Relaxed structures: Ia-3 Sc2O3(100) on Fd-3m Y2Ti2O7(100)

1 cell of Sc2O3(100) on 2 of Y2Ti2O7(100), with [001] along [001]; the film is strained by +2.4% and +2.4% in the plane and −2.1% along its normal. The learned potential PET-MAD placed the film on the substrate, for up to three pairs of terminations. DFT then relaxed up to 6 Å on each side of the interface, with the rest of the substrate held and the rest of the film rigid, and the same atoms of each slab alone.

The strained slab of Ia-3 Sc2O3(100) alone (96 O and 64 Sc atoms), relaxed in r2SCAN+rVV10:
160
Lattice="7.1271 7.1271 0 -7.1271 7.1271 0 0 0 34.56" pbc="T T F"
O 5.214 6.638 6.726
O -1.846 10.426 6.726
Sc -1.879 12.095 7.78
Sc 4.99 8.108 7.871
Sc -1.623 8.955 7.871
Sc -1.881 4.969 8.247
O -1.504 2.908 8.512
O -2.261 7.029 8.509
O 3.297 5.026 8.795
O 3.268 8.437 8.805
O 0.099 8.625 8.805
O 0.071 12.038 8.795
O -0.311 5.152 9.348
O -3.45 4.786 9.351
O 5.325 6.84 9.399
O -1.956 10.224 9.399
Sc 3.363 6.707 9.957
Sc 0.005 10.356 9.957
Sc -0.23 3.269 10.147
Sc -3.529 6.669 10.148
Sc -0.273 7.093 10.063
Sc 3.644 9.971 10.062
Sc 3.425 3.624 10.167
Sc -0.055 13.44 10.167
O -0.122 1.302 10.92
O -3.636 8.636 10.921
O 1.512 6.681 10.973
O 1.857 10.383 10.973
O -1.791 3.475 11.345
O 1.567 3.45 11.256
O -5.325 6.488 11.257
O -1.966 6.463 11.344
O 3.787 5.142 11.421
O -0.417 11.922 11.421
O 3.677 8.413 11.503
O -0.307 8.651 11.503
Sc -5.443 8.533 12.028
Sc 1.685 8.533 12.138
Sc -1.636 1.635 12.46
Sc 1.93 5.252 12.46
Sc -2.12 8.303 12.46
Sc 1.441 11.812 12.459
Sc -1.878 4.969 12.837
Sc -1.878 12.096 12.875
O 0.147 4.837 13.482
O -3.902 5.101 13.482
O 5.112 6.99 13.482
O -1.74 10.076 13.48
O 0.217 1.506 13.606
O 1.778 7.067 13.608
O -3.974 8.432 13.607
O 1.593 9.998 13.608
O -2.017 3.125 13.986
O 3.405 4.827 13.986
O -1.739 6.813 13.985
O -0.035 12.239 13.985
Sc -0.097 3.187 14.872
Sc 0.151 6.5 14.871
Sc -3.661 6.75 14.871
Sc 3.466 6.753 14.872
Sc 6.781 7.002 14.872
Sc -3.411 10.064 14.871
Sc -0.096 10.317 14.872
Sc 3.217 10.565 14.872
O 1.826 3.25 15.759
O -5.582 6.69 15.758
O -0.157 8.391 15.756
O 3.529 8.675 15.758
O -0.411 4.869 16.136
O -3.346 5.069 16.137
O 5.156 6.435 16.135
O -1.785 10.629 16.136
O -0.339 1.539 16.261
O 1.821 6.512 16.263
O -3.416 8.398 16.261
O 1.549 10.554 16.262
Sc -5.441 8.533 16.929
Sc 1.685 8.534 16.929
Sc 1.428 4.714 17.28
Sc -5.186 5.226 17.28
Sc 4.992 8.277 17.279
Sc -1.621 8.788 17.279
Sc -1.88 4.97 17.63
Sc -1.879 12.096 17.63
O -1.74 2.949 18.296
O 3.225 5.101 18.298
O -2.015 6.99 18.298
O 0.147 11.964 18.298
O 1.593 2.871 18.424
O -5.349 7.067 18.424
O 3.153 8.432 18.423
O 0.217 8.633 18.422
O -3.722 4.827 18.802
O -0.035 5.111 18.801
O 5.388 6.813 18.801
O -2.017 10.252 18.802
Sc -0.096 3.19 19.688
Sc 3.217 3.438 19.688
Sc -3.662 6.753 19.688
Sc 3.466 6.75 19.687
Sc -0.346 7.002 19.688
Sc 3.716 10.064 19.687
Sc -0.097 10.314 19.688
Sc 0.151 13.627 19.687
O -0.157 1.264 20.572
O 1.546 6.69 20.574
O -3.598 8.675 20.574
O 1.825 10.377 20.575
O -1.785 3.502 20.952
O 3.781 5.069 20.953
O -1.971 6.435 20.951
O -0.411 11.996 20.951
O 1.549 3.427 21.078
O -5.306 6.512 21.079
O 3.712 8.398 21.077
O -0.339 8.666 21.077
Sc -5.443 8.531 21.683
Sc 1.686 8.532 21.72
Sc -1.632 1.69 22.091
Sc 1.924 5.198 22.093
Sc -2.125 8.248 22.091
Sc 1.446 11.868 22.094
Sc -1.878 4.968 22.413
Sc -1.879 12.096 22.526
O 0.217 1.579 23.134
O 0.107 4.854 23.054
O -3.862 5.08 23.051
O -3.973 8.356 23.134
O 1.772 7.034 23.222
O 1.597 10.028 23.222
O 5.129 7.011 23.304
O -1.759 10.053 23.305
O -2.05 3.114 23.584
O 3.444 4.864 23.641
O -1.707 6.821 23.584
O -0.075 12.201 23.641
Sc 3.343 6.825 24.405
Sc 6.988 7.185 24.387
Sc -3.618 9.875 24.387
Sc 0.027 10.238 24.404
Sc 0.072 6.406 24.49
Sc 3.298 10.655 24.49
Sc -0.203 3.141 24.596
Sc -3.55 6.793 24.599
O 1.76 3.263 25.156
O -5.515 6.671 25.152
O 0.104 8.348 25.209
O 3.269 8.715 25.207
O -0.259 1.463 25.763
O -0.285 4.88 25.753
O -3.471 5.053 25.756
O -3.495 8.472 25.762
O 2.075 6.479 26.07
O 1.296 10.587 26.067
Sc 1.686 8.531 26.288
Sc 1.447 4.54 26.67
Sc -5.206 5.393 26.667
Sc -5.445 8.531 26.77
O 1.675 3.08 27.827
O -5.437 6.852 27.823

The interface (208 O, 64 Sc, 32 Ti and 32 Y atoms), relaxed in r2SCAN+rVV10:
336
Lattice="7.1271 7.1271 0 -7.1271 7.1271 0 0 0 57.6" pbc="T T F"
O 1.437 1.555 6.831
O 1.432 5.567 6.835
O 1.437 8.682 6.831
O 1.432 12.694 6.835
Ti -5.785 7.125 7.745
Ti 1.342 7.125 7.745
Y 1.88 3.56 7.756
Y 1.88 10.687 7.756
O -0.185 7.128 8.877
O 6.942 7.128 8.877
O 0.252 3.563 9.086
O 0.252 10.69 9.086
O -4.879 5.834 9.163
O 2.248 5.834 9.163
O -4.878 8.421 9.161
O 2.249 8.422 9.161
O 3.549 3.562 9.576
O 3.548 10.689 9.576
Y 0.084 1.777 10.26
Y 0.085 5.354 10.258
Y 0.084 8.904 10.26
Y 0.085 12.482 10.258
Ti -3.755 5.287 10.435
Ti 3.372 5.287 10.435
Ti -3.757 8.96 10.437
Ti 3.37 8.96 10.437
O -3.525 7.127 11.209
O 3.602 7.127 11.209
O -2.004 2.097 11.395
O -2.003 5.031 11.394
O -2.004 9.224 11.395
O -2.003 12.158 11.394
O 2.043 2.11 11.63
O 2.044 5.018 11.631
O -7.09 7.126 11.626
O 0.037 7.126 11.626
O 2.043 9.237 11.63
O 2.044 12.145 11.631
O 0.023 3.562 12.153
O 0.023 10.69 12.153
Ti -1.702 3.565 12.741
Ti -1.702 10.692 12.741
Y -1.79 7.128 12.766
Y 5.338 7.128 12.766
Y -5.367 7.127 12.874
Y 1.76 7.127 12.874
Ti 1.798 3.564 12.982
Ti 1.798 10.691 12.982
O -3.564 3.564 13.646
O 3.564 3.564 13.646
O -1.461 2.103 14.1
O 1.461 2.103 14.1
O -1.461 5.024 14.1
O 1.461 5.024 14.1
O -3.564 7.127 14.1
O 3.564 7.127 14.1
O -1.461 9.23 14.1
O 1.461 9.23 14.1
O -1.461 12.152 14.1
O 1.461 12.152 14.1
O 0 0 14.554
O 0 7.127 14.554
Ti 0 1.782 15.36
Y -3.564 5.345 15.36
Ti 0 5.345 15.36
Y 3.564 5.345 15.36
Y -3.564 8.909 15.36
Ti 0 8.909 15.36
Y 3.564 8.909 15.36
Ti 0 12.472 15.36
O 0 3.564 16.166
O 0 10.691 16.166
O -1.461 1.461 16.62
O 1.461 1.461 16.62
O -3.564 3.564 16.62
O 3.564 3.564 16.62
O -5.666 5.666 16.62
O -1.461 5.666 16.62
O 1.461 5.666 16.62
O 5.666 5.666 16.62
O -1.461 8.588 16.62
O 1.461 8.588 16.62
O -3.564 7.127 17.074
O 3.564 7.127 17.074
Y -1.782 3.564 17.88
Y 1.782 3.564 17.88
Ti -5.345 7.127 17.88
Ti -1.782 7.127 17.88
Ti 1.782 7.127 17.88
Ti 5.345 7.127 17.88
Y -1.782 10.691 17.88
Y 1.782 10.691 17.88
O 0 0 18.686
O 0 7.127 18.686
O 0 3.564 19.14
O -5.024 5.666 19.14
O -2.103 5.666 19.14
O 2.103 5.666 19.14
O 5.024 5.666 19.14
O -5.024 8.588 19.14
O -2.103 8.588 19.14
O 2.103 8.588 19.14
O 5.024 8.588 19.14
O 0 10.691 19.14
O -3.564 3.564 19.593
O 3.564 3.564 19.593
Y 0 1.782 20.399
Ti -3.564 5.345 20.399
Y 0 5.345 20.399
Ti 3.564 5.345 20.399
Ti -3.564 8.909 20.399
Y 0 8.909 20.399
Ti 3.564 8.909 20.399
Y 0 12.472 20.399
O -3.564 7.127 21.206
O 3.564 7.127 21.206
O 0 0 21.659
O -2.103 2.103 21.659
O 2.103 2.103 21.659
O -5.024 5.024 21.659
O -2.103 5.024 21.659
O 2.103 5.024 21.659
O 5.024 5.024 21.659
O 0 7.127 21.659
O -2.103 9.23 21.659
O 2.103 9.23 21.659
O 0 3.564 22.113
O 0 10.691 22.113
Ti -1.777 3.556 22.785
Ti -1.78 10.699 22.805
Y -1.81 7.145 22.864
Y 5.317 7.12 22.898
Ti 1.848 3.575 23.007
Y -5.347 7.138 22.973
Y 1.798 7.12 22.984
Ti 1.842 10.688 22.999
O -3.543 10.639 23.549
O -3.548 3.606 23.577
O -1.504 5.035 24.108
O -3.524 7.139 24.111
O 3.605 7.131 24.132
O -1.536 2.115 24.157
O -1.52 9.223 24.16
O -1.545 12.16 24.169
O 1.571 5.042 24.341
O 1.564 9.216 24.34
O 1.551 12.191 24.334
O 1.557 2.087 24.352
O 0.013 0.014 24.546
O 0.046 7.128 24.545
Ti -0.183 1.836 25.328
Ti -0.168 5.311 25.288
Ti -0.153 8.947 25.32
Ti -0.173 12.447 25.316
Y -3.471 5.333 25.417
Y -3.51 8.953 25.453
Y 3.642 8.875 25.56
Y 3.632 5.46 25.656
O 0.011 3.592 26.115
O 0.022 10.696 26.061
O -3.297 3.606 26.636
O -1.318 5.784 26.596
O -3.335 10.685 26.597
O -1.214 1.368 26.701
O -1.185 8.418 26.702
O -1.194 12.933 26.724
O -3.671 7.101 26.859
O 3.445 7.216 26.853
Y -1.614 3.587 27.879
Ti -2.174 7.12 27.937
Y -1.539 10.788 27.878
Ti 5.185 7.119 28.23
O 4.551 5.55 28.869
O -2.294 8.572 28.952
O 4.856 8.954 29
O -1.873 5.597 29.06
O 6.469 7.049 29.501
O -0.817 10.774 29.807
Sc -1.174 1.533 30.76
Sc -1.729 9.26 30.846
Sc -1.408 12.501 30.818
Sc -1.524 5.489 31.119
O -1.735 3.394 31.543
O -1.151 7.526 31.634
O 0.516 1.816 31.734
O 3.741 5.345 31.731
O -3.444 9.088 31.799
O 0.497 12.632 31.778
O 5.549 7.25 32.105
O 0.151 5.292 32.217
O -3.094 5.609 32.292
O -1.41 10.76 32.305
Sc -6.713 7.204 32.891
Sc -3.35 10.809 32.928
Sc 0.111 3.38 32.966
Sc -3.065 7.529 33.04
Sc -3.103 3.756 33.097
Sc 3.834 6.779 33.086
Sc 0.183 7.088 33.141
Sc 0.35 11.207 33.128
O 1.915 3.742 33.93
O -4.888 7.161 33.919
O 3.94 8.877 33.854
O 0.278 9.106 33.878
O 2.003 6.962 34.204
O 2.214 11.036 34.216
O -1.551 3.967 34.304
O -1.392 6.912 34.328
O 0.078 1.749 34.407
O 4.205 5.291 34.362
O -0.021 12.753 34.363
O -3.048 9.12 34.471
Sc 2.102 9.004 34.977
Sc -5.053 9.013 35.077
Sc -1.704 2.112 35.405
Sc 2.344 5.16 35.413
Sc -5.282 5.73 35.409
Sc -1.229 8.773 35.42
Sc -1.472 5.439 35.807
Sc -1.468 12.574 35.829
O -3.493 5.312 36.433
O 0.556 5.576 36.433
O 5.796 7.466 36.433
O -1.606 10.551 36.431
O 2.188 3.346 36.559
O -5.124 7.542 36.559
O 0.628 8.908 36.558
O 3.564 9.108 36.557
O -1.329 3.6 36.937
O 3.816 5.587 36.936
O -1.607 7.288 36.936
O 0.376 12.43 36.937
Sc -3.249 3.663 37.823
Sc 0.564 3.913 37.823
Sc -3.497 6.976 37.822
Sc -6.812 7.228 37.822
Sc 0.315 7.226 37.822
Sc 4.128 7.477 37.823
Sc 0.065 10.54 37.822
Sc -3.25 10.792 37.823
O 0.252 2.023 38.709
O 2.236 7.166 38.709
O -3.189 8.866 38.707
O 1.956 10.852 38.71
O -2.935 5.344 39.086
O 0 5.545 39.087
O 5.752 6.91 39.086
O -1.561 11.105 39.087
O 2.232 3.902 39.213
O -5.167 6.987 39.214
O 0.07 8.873 39.212
O 4.12 9.141 39.212
Sc -5.031 9.009 39.88
Sc 2.095 9.009 39.88
Sc -1.211 1.626 40.23
Sc -4.774 5.19 40.23
Sc 1.84 5.701 40.231
Sc -1.725 9.263 40.23
Sc -1.466 5.446 40.581
Sc -1.467 12.572 40.581
O -1.606 3.424 41.247
O 3.634 5.312 41.249
O -1.331 7.466 41.249
O 0.556 12.704 41.249
O 0.628 1.781 41.374
O 2.003 7.542 41.375
O -3.563 9.108 41.373
O 2.188 10.473 41.375
O 0.376 5.302 41.752
O -3.311 5.587 41.752
O 5.52 7.288 41.752
O -1.329 10.727 41.753
Sc 0.065 3.413 42.638
Sc -3.25 3.665 42.639
Sc 3.63 6.976 42.638
Sc -6.812 7.226 42.638
Sc 0.316 7.228 42.638
Sc -3 7.477 42.639
Sc -3.249 10.79 42.639
Sc 0.564 11.041 42.639
O 1.956 3.725 43.526
O -4.891 7.166 43.525
O 3.938 8.866 43.523
O 0.252 9.15 43.525
O -1.561 3.978 43.903
O 4.193 5.344 43.902
O -1.375 6.91 43.902
O 0 12.672 43.903
O 0.07 1.746 44.028
O 1.96 6.987 44.029
O -3.007 9.141 44.028
O 2.232 11.029 44.029
Sc 2.097 9.007 44.633
Sc -5.032 9.008 44.671
Sc -1.714 2.165 45.041
Sc 2.335 5.216 45.045
Sc -5.27 5.673 45.044
Sc -1.221 8.723 45.041
Sc -1.468 5.443 45.364
Sc -1.467 12.572 45.477
O -3.453 5.33 46.005
O 0.516 5.556 46.002
O 0.627 8.832 46.085
O 3.564 9.182 46.085
O 2.184 3.377 46.173
O -5.118 7.509 46.173
O 5.779 7.486 46.255
O -1.587 10.529 46.256
O -1.296 3.59 46.535
O -1.64 7.296 46.535
O 3.856 5.55 46.592
O 0.337 12.466 46.592
Sc 3.92 7.661 47.338
Sc 0.272 10.351 47.338
Sc 0.483 4.003 47.441
Sc -3.418 6.881 47.441
Sc -6.689 7.301 47.356
Sc -3.373 10.714 47.355
Sc -3.143 3.616 47.547
Sc 0.204 7.269 47.55
O 2.169 7.147 48.103
O 2.021 10.866 48.107
O 0.512 2.064 48.158
O -3.45 8.823 48.159
O -3.061 5.356 48.704
O 0.125 5.529 48.707
O 0.149 8.947 48.712
O 4.04 9.066 48.714
O 2.486 3.935 49.018
O -5.421 6.955 49.021
Sc -5.032 9.007 49.239
Sc -4.793 5.015 49.621
Sc 1.86 5.869 49.618
Sc 2.099 9.007 49.721
O 2.091 7.327 50.774
O 2.106 10.683 50.778
